Relaxed crystal structures

AlZrTe (P4/nmm), relaxed in r2SCAN:
{"group": "P4/nmm", "origin": 2, "cell": {"a": 3.896, "c": 8.881}, "sites": [["Al", "2a", 0.75, 0.25, 0], ["Zr", "2c", 0.25, 0.25, 0.2581], ["Te", "2c", 0.25, 0.25, 0.6298]]}

Zr2Ge3Te (Cmcm), relaxed in r2SCAN:
{"group": "Cmcm", "cell": {"a": 3.784, "b": 35.566, "c": 3.764}, "sites": [["Ge", "4c", 0, 0.0247, 0.25], ["Zr", "4c", 0, 0.4544, 0.25], ["Ge", "4c", 0, 0.6076, 0.25], ["Ge", "4c", 0, 0.8925, 0.25], ["Zr", "4c", 0, 0.1677, 0.25], ["Te", "4c", 0, 0.2949, 0.25]]}

Zr2SnGe2Te (Cmcm), relaxed in r2SCAN:
{"group": "Cmcm", "cell": {"a": 3.929, "b": 33.092, "c": 3.968}, "sites": [["Sn", "4c", 0, 0.0316, 0.25], ["Zr", "4c", 0, 0.4446, 0.25], ["Ge", "4c", 0, 0.6202, 0.25], ["Ge", "4c", 0, 0.8797, 0.25], ["Zr", "4c", 0, 0.1843, 0.25], ["Te", "4c", 0, 0.2821, 0.25]]}

Zr3TaC3Bi2 (P3m1), relaxed in r2SCAN:
{"group": "P3m1", "cell": {"a": 3.345, "c": 16.794}, "sites": [["Zr", "1a", 0, 0, 0], ["C", "1c", "2/3", "1/3", 0.0706], ["Ta", "1b", "1/3", "2/3", 0.1468], ["C", "1a", 0, 0, 0.2179], ["Zr", "1c", "2/3", "1/3", 0.2958], ["C", "1b", "1/3", "2/3", 0.3832], ["Zr", "1a", 0, 0, 0.452], ["Bi", "1c", "2/3", "1/3", 0.6041], ["Bi", "1b", "1/3", "2/3", 0.8473]]}

Zr3TaPb2C3 (P3m1), relaxed in r2SCAN:
{"group": "P3m1", "cell": {"a": 3.327, "c": 16.209}, "sites": [["Zr", "1a", 0, 0, 0], ["C", "1c", "2/3", "1/3", 0.0736], ["Ta", "1b", "1/3", "2/3", 0.1533], ["C", "1a", 0, 0, 0.227], ["Zr", "1c", "2/3", "1/3", 0.3078], ["C", "1b", "1/3", "2/3", 0.3989], ["Zr", "1a", 0, 0, 0.4702], ["Pb", "1c", "2/3", "1/3", 0.6349], ["Pb", "1b", "1/3", "2/3", 0.8357]]}

ZrTa2SnC2 (P-3m1), relaxed in r2SCAN:
{"group": "P-3m1", "cell": {"a": 3.22, "c": 20.06}, "sites": [["Ta", "2d", "1/3", "2/3", 0.0597], ["C", "2c", 0, 0, 0.1177], ["Ta", "2d", "2/3", "1/3", 0.1832], ["C", "2d", "1/3", "2/3", 0.2458], ["Zr", "2c", 0, 0, 0.3104], ["Sn", "2d", "2/3", "1/3", 0.4335]]}

ZrTa2PbC2 (P-3m1), relaxed in r2SCAN:
{"group": "P-3m1", "cell": {"a": 3.239, "c": 21.337}, "sites": [["Ta", "2d", "1/3", "2/3", 0.0567], ["C", "2c", 0, 0, 0.1097], ["Ta", "2d", "2/3", "1/3", 0.1708], ["C", "2d", "1/3", "2/3", 0.2303], ["Zr", "2c", 0, 0, 0.2885], ["Pb", "2d", "2/3", "1/3", 0.4163]]}

Zr2Ta4InC4Bi (P3m1), relaxed in r2SCAN:
{"group": "P3m1", "cell": {"a": 3.229, "c": 21.022}, "sites": [["Ta", "1b", "1/3", "2/3", 0.0588], ["C", "1a", 0, 0, 0.1128], ["Ta", "1c", "2/3", "1/3", 0.175], ["C", "1b", "1/3", "2/3", 0.2353], ["Zr", "1a", 0, 0, 0.2949], ["In", "1c", "2/3", "1/3", 0.416], ["Bi", "1b", "1/3", "2/3", 0.5817], ["Zr", "1a", 0, 0, 0.7071], ["C", "1c", "2/3", "1/3", 0.767], ["Ta", "1b", "1/3", "2/3", 0.827], ["C", "1a", 0, 0, 0.8895], ["Ta", "1c", "2/3", "1/3", 0.9437]]}

Zr2Ta4InC4Sb (P3m1), relaxed in r2SCAN:
{"group": "P3m1", "cell": {"a": 3.226, "c": 20.163}, "sites": [["Ta", "1b", "1/3", "2/3", 0.0588], ["C", "1a", 0, 0, 0.1155], ["Ta", "1c", "2/3", "1/3", 0.1805], ["C", "1b", "1/3", "2/3", 0.2434], ["Zr", "1a", 0, 0, 0.3061], ["In", "1c", "2/3", "1/3", 0.4294], ["Sb", "1b", "1/3", "2/3", 0.569], ["Zr", "1a", 0, 0, 0.6907], ["C", "1c", "2/3", "1/3", 0.7545], ["Ta", "1b", "1/3", "2/3", 0.8167], ["C", "1a", 0, 0, 0.8819], ["Ta", "1c", "2/3", "1/3", 0.9388]]}

Zr2Ta2SnC3Sb (P3m1), relaxed in r2SCAN:
{"group": "P3m1", "cell": {"a": 3.232, "c": 16.336}, "sites": [["Zr", "1a", 0, 0, 0], ["C", "1c", "2/3", "1/3", 0.0807], ["Ta", "1b", "1/3", "2/3", 0.1564], ["C", "1a", 0, 0, 0.2357], ["Ta", "1c", "2/3", "1/3", 0.3156], ["C", "1b", "1/3", "2/3", 0.391], ["Zr", "1a", 0, 0, 0.471], ["Sn", "1c", "2/3", "1/3", 0.6298], ["Sb", "1b", "1/3", "2/3", 0.8486]]}

Zr2Ta2PbSnC3 (P3m1), relaxed in r2SCAN:
{"group": "P3m1", "cell": {"a": 3.248, "c": 15.576}, "sites": [["Zr", "1a", 0, 0, 0], ["C", "1c", "2/3", "1/3", 0.084], ["Ta", "1b", "1/3", "2/3", 0.1626], ["C", "1a", 0, 0, 0.2462], ["Ta", "1c", "2/3", "1/3", 0.3296], ["C", "1b", "1/3", "2/3", 0.4081], ["Zr", "1a", 0, 0, 0.4931], ["Sn", "1c", "2/3", "1/3", 0.6508], ["Pb", "1b", "1/3", "2/3", 0.8331]]}

Zr3Ta6PbSnC7 (P3m1), relaxed in r2SCAN:
{"group": "P3m1", "cell": {"a": 3.209, "c": 28.471}, "sites": [["Zr", "1a", 0, 0, 0], ["C", "1c", "2/3", "1/3", 0.0465], ["Ta", "1b", "1/3", "2/3", 0.0895], ["C", "1a", 0, 0, 0.1361], ["Ta", "1c", "2/3", "1/3", 0.1816], ["C", "1b", "1/3", "2/3", 0.2262], ["Ta", "1a", 0, 0, 0.2678], ["Ta", "1c", "2/3", "1/3", 0.3536], ["C", "1b", "1/3", "2/3", 0.3944], ["Ta", "1a", 0, 0, 0.4397], ["C", "1c", "2/3", "1/3", 0.4845], ["Zr", "1b", "1/3", "2/3", 0.5335], ["C", "1a", 0, 0, 0.5823], ["Ta", "1c", "2/3", "1/3", 0.6275], ["C", "1b", "1/3", "2/3", 0.6716], ["Zr", "1a", 0, 0, 0.7175], ["Sn", "1c", "2/3", "1/3", 0.8052], ["Pb", "1b", "1/3", "2/3", 0.9074]]}

Zr3Ta6PbSnC7 (P3m1), relaxed in r2SCAN:
{"group": "P3m1", "cell": {"a": 3.204, "c": 29.142}, "sites": [["Zr", "1a", 0, 0, 0], ["C", "1c", "2/3", "1/3", 0.0452], ["Ta", "1b", "1/3", "2/3", 0.0873], ["C", "1a", 0, 0, 0.1328], ["Ta", "1c", "2/3", "1/3", 0.1773], ["C", "1b", "1/3", "2/3", 0.2211], ["Ta", "1a", 0, 0, 0.2615], ["Ta", "1c", "2/3", "1/3", 0.3469], ["C", "1a", 0, 0, 0.3871], ["Ta", "1b", "1/3", "2/3", 0.4306], ["C", "1c", "2/3", "1/3", 0.475], ["Zr", "1a", 0, 0, 0.5226], ["C", "1b", "1/3", "2/3", 0.5704], ["Ta", "1c", "2/3", "1/3", 0.6146], ["C", "1a", 0, 0, 0.6578], ["Zr", "1b", "1/3", "2/3", 0.7023], ["Sn", "1c", "2/3", "1/3", 0.7909], ["Pb", "1b", "1/3", "2/3", 0.9063]]}

Zr3Ta6PbSnC7 (P3m1), relaxed in r2SCAN:
{"group": "P3m1", "cell": {"a": 3.222, "c": 27.639}, "sites": [["Zr", "1a", 0, 0, 0], ["C", "1c", "2/3", "1/3", 0.0457], ["Ta", "1b", "1/3", "2/3", 0.0919], ["C", "1a", 0, 0, 0.1381], ["Zr", "1c", "2/3", "1/3", 0.1842], ["Sn", "1b", "1/3", "2/3", 0.2733], ["Ta", "1c", "2/3", "1/3", 0.3576], ["C", "1a", 0, 0, 0.399], ["Ta", "1b", "1/3", "2/3", 0.4445], ["C", "1c", "2/3", "1/3", 0.4912], ["Ta", "1a", 0, 0, 0.5387], ["C", "1b", "1/3", "2/3", 0.5837], ["Ta", "1c", "2/3", "1/3", 0.6286], ["C", "1a", 0, 0, 0.6756], ["Ta", "1b", "1/3", "2/3", 0.723], ["C", "1c", "2/3", "1/3", 0.7674], ["Zr", "1a", 0, 0, 0.8148], ["Pb", "1b", "1/3", "2/3", 0.9073]]}

Zr3Ta6PbSnC7 (P-3m1), relaxed in r2SCAN:
{"group": "P-3m1", "cell": {"a": 3.21, "c": 57.123}, "sites": [["Ta", "2d", "1/3", "2/3", 0.0214], ["C", "2c", 0, 0, 0.042], ["Ta", "2d", "2/3", "1/3", 0.0643], ["C", "2d", "1/3", "2/3", 0.087], ["Ta", "2c", 0, 0, 0.1102], ["C", "2d", "2/3", "1/3", 0.1316], ["Zr", "2d", "1/3", "2/3", 0.1549], ["Sn", "2c", 0, 0, 0.1982], ["Zr", "2d", "1/3", "2/3", 0.2418], ["C", "2d", "2/3", "1/3", 0.2645], ["Ta", "2c", 0, 0, 0.2862], ["C", "2d", "1/3", "2/3", 0.3093], ["Ta", "2d", "2/3", "1/3", 0.3316], ["C", "2c", 0, 0, 0.3532], ["Ta", "2d", "1/3", "2/3", 0.376], ["C", "2d", "2/3", "1/3", 0.3983], ["Zr", "2c", 0, 0, 0.4204], ["Pb", "2d", "1/3", "2/3", 0.4685]]}

ZrTa2SnC2 (R-3m), relaxed in r2SCAN:
{"group": "R-3m", "cell": {"a": 3.221, "c": 60.569}, "sites": [["Ta", "6c", 0, 0, 0.6865], ["C", "6c", 0, 0, 0.039], ["Ta", "6c", 0, 0, 0.394], ["C", "6c", 0, 0, 0.7481], ["Zr", "6c", 0, 0, 0.1028], ["Sn", "6c", 0, 0, 0.4761]]}

ZrTa2SnC2 (P-6m2), relaxed in r2SCAN:
{"group": "P-6m2", "cell": {"a": 3.213, "c": 40.842}, "sites": [["Sn", "1c", "1/3", "2/3", 0], ["Zr", "2g", 0, 0, 0.0605], ["C", "2i", "2/3", "1/3", 0.0922], ["Ta", "2h", "1/3", "2/3", 0.1229], ["C", "2g", 0, 0, 0.1551], ["Ta", "2i", "2/3", "1/3", 0.1837], ["Ta", "2h", "1/3", "2/3", 0.2424], ["C", "2g", 0, 0, 0.271], ["Ta", "2i", "2/3", "1/3", 0.3031], ["C", "2h", "1/3", "2/3", 0.334], ["Zr", "2g", 0, 0, 0.3657], ["Sn", "2i", "2/3", "1/3", 0.4265], ["Sn", "1f", "2/3", "1/3", 0.5]]}

ZrTa2SnC2 (R-3m), relaxed in r2SCAN:
{"group": "R-3m", "cell": {"a": 3.22, "c": 122.648}, "sites": [["Sn", "3a", 0, 0, 0], ["Zr", "6c", 0, 0, 0.6872], ["C", "6c", 0, 0, 0.3641], ["Ta", "6c", 0, 0, 0.0412], ["C", "6c", 0, 0, 0.7185], ["Ta", "6c", 0, 0, 0.3945], ["Ta", "6c", 0, 0, 0.0809], ["C", "6c", 0, 0, 0.757], ["Ta", "6c", 0, 0, 0.4343], ["C", "6c", 0, 0, 0.1113], ["Zr", "6c", 0, 0, 0.7884], ["Sn", "6c", 0, 0, 0.4754], ["Sn", "3b", 0, 0, 0.5]]}

ZrTa2SnC2 (R-3m), relaxed in PBEsol:
{"group": "R-3m", "cell": {"a": 3.198, "c": 121.836}, "sites": [["Sn", "3a", 0, 0, 0], ["Zr", "6c", 0, 0, 0.6872], ["C", "6c", 0, 0, 0.3641], ["Ta", "6c", 0, 0, 0.0412], ["C", "6c", 0, 0, 0.7186], ["Ta", "6c", 0, 0, 0.3946], ["Ta", "6c", 0, 0, 0.081], ["C", "6c", 0, 0, 0.7571], ["Ta", "6c", 0, 0, 0.4344], ["C", "6c", 0, 0, 0.1115], ["Zr", "6c", 0, 0, 0.7885], ["Sn", "6c", 0, 0, 0.4755], ["Sn", "3b", 0, 0, 0.5]]}

ZrTa2SnC2 (R3m), relaxed in PBEsol:
{"group": "R3m", "cell": {"a": 3.194, "c": 121.82}, "sites": [["Sn", "3a", 0, 0, 0], ["Zr", "3a", 0, 0, 0.3534], ["C", "3a", 0, 0, 0.6972], ["Ta", "3a", 0, 0, 0.0409], ["C", "3a", 0, 0, 0.385], ["Ta", "3a", 0, 0, 0.7277], ["Ta", "3a", 0, 0, 0.0808], ["C", "3a", 0, 0, 0.4236], ["Ta", "3a", 0, 0, 0.7676], ["C", "3a", 0, 0, 0.1113], ["Zr", "3a", 0, 0, 0.455], ["Sn", "3a", 0, 0, 0.8087], ["Sn", "3a", 0, 0, 0.8332], ["Sn", "3a", 0, 0, 0.8577], ["Zr", "3a", 0, 0, 0.2114], ["C", "3a", 0, 0, 0.5552], ["Ta", "3a", 0, 0, 0.8989], ["C", "3a", 0, 0, 0.2429], ["Ta", "3a", 0, 0, 0.5857], ["Ta", "3a", 0, 0, 0.9387], ["C", "3a", 0, 0, 0.2815], ["Ta", "3a", 0, 0, 0.6255], ["C", "3a", 0, 0, 0.9692], ["Zr", "3a", 0, 0, 0.313]]}
